Relaxed structures: MgHf2N3I

Films of MgHf2N3I with (110) faces were cut to different thicknesses. Each has the bulk's composition, and bare surfaces. Indices refer to the conventional cell of the ordered crystal (P4/mmm). The in-plane lattice was held at the bulk's, and all atoms relaxed.

The (110) surface of MgHf2N3I (P4/mmm), 4.5 Å film, relaxed in PBE (Quantum ESPRESSO):
14
Lattice="10.6147 0 0 0 4.4889 0 0 0 15.2408" pbc="T T F"
I 0 2.244 5.644
N 5.307 2.244 6.303
Mg 5.307 0 6.493
Hf 3.19 2.244 6.543
Hf 7.424 2.244 6.543
N 3.194 0 6.699
N 7.421 0 6.699
N 3.194 2.244 8.541
N 7.421 2.244 8.541
Hf 3.19 0 8.698
Hf 7.424 0 8.698
Mg 5.307 2.244 8.748
N 5.307 0 8.938
I 0 0 9.597

The (110) surface of MgHf2N3I (P4/mmm), 6.7 Å film, relaxed in PBE (Quantum ESPRESSO):
21
Lattice="10.6147 0 0 0 4.4889 0 0 0 17.4815" pbc="T T F"
I 0 2.244 5.346
N 5.307 2.244 6.414
N 3.17 0 6.62
Mg 5.307 0 6.569
N 7.444 0 6.62
Hf 3.179 2.244 6.561
Hf 7.436 2.244 6.561
I 0 0 8.741
Hf 3.126 0 8.741
N 5.307 0 8.741
Hf 7.488 0 8.741
N 3.127 2.244 8.741
Mg 5.307 2.244 8.741
N 7.487 2.244 8.741
N 3.17 0 10.862
Mg 5.307 0 10.912
N 7.444 0 10.862
Hf 3.179 2.244 10.92
Hf 7.436 2.244 10.92
N 5.307 2.244 11.067
I 0 2.244 12.135

The (110) surface of MgHf2N3I (P4/mmm), 9.0 Å film, relaxed in PBE (Quantum ESPRESSO):
28
Lattice="10.6147 0 0 0 4.4889 0 0 0 19.7223" pbc="T T F"
I 0 2.244 5.146
N 5.307 2.244 6.381
Hf 3.186 2.244 6.539
Hf 7.429 2.244 6.539
N 3.193 0 6.638
Mg 5.307 0 6.56
N 7.422 0 6.638
I 0 0 8.36
N 3.114 2.244 8.639
N 7.5 2.244 8.639
Hf 3.128 0 8.695
Hf 7.487 0 8.695
N 5.307 0 8.795
Mg 5.307 2.244 8.776
Mg 5.307 0 10.947
N 5.307 2.244 10.927
Hf 3.128 2.244 11.027
Hf 7.487 2.244 11.027
N 3.114 0 11.083
N 7.5 0 11.083
I 0 2.244 11.362
N 3.193 2.244 13.084
N 7.422 2.244 13.084
Hf 3.186 0 13.184
Hf 7.429 0 13.184
Mg 5.307 2.244 13.162
N 5.307 0 13.342
I 0 0 14.577

The (110) surface of MgHf2N3I (P4/mmm), 11.2 Å film, relaxed in PBE (Quantum ESPRESSO):
35
Lattice="10.6147 0 0 0 4.4889 0 0 0 21.963" pbc="T T F"
I 0 2.244 5.127
N 5.307 2.244 6.436
Mg 5.307 0 6.55
N 3.194 0 6.622
N 7.421 0 6.622
Hf 3.197 2.244 6.58
Hf 7.417 2.244 6.58
I 0 0 8.187
Hf 3.159 0 8.734
Hf 7.456 0 8.734
N 3.127 2.244 8.695
N 7.487 2.244 8.695
N 5.307 0 8.806
Mg 5.307 2.244 8.776
N 3.087 0 10.982
Mg 5.307 0 10.982
N 7.528 0 10.982
I 0 2.244 10.982
Hf 3.148 2.244 10.982
N 5.307 2.244 10.982
Hf 7.467 2.244 10.982
Hf 3.159 0 13.229
N 5.307 0 13.157
Hf 7.456 0 13.229
Mg 5.307 2.244 13.187
N 3.127 2.244 13.268
N 7.487 2.244 13.268
I 0 0 13.776
N 3.194 0 15.341
N 7.421 0 15.341
Mg 5.307 0 15.413
Hf 3.197 2.244 15.383
Hf 7.417 2.244 15.383
N 5.307 2.244 15.527
I 0 2.244 16.836
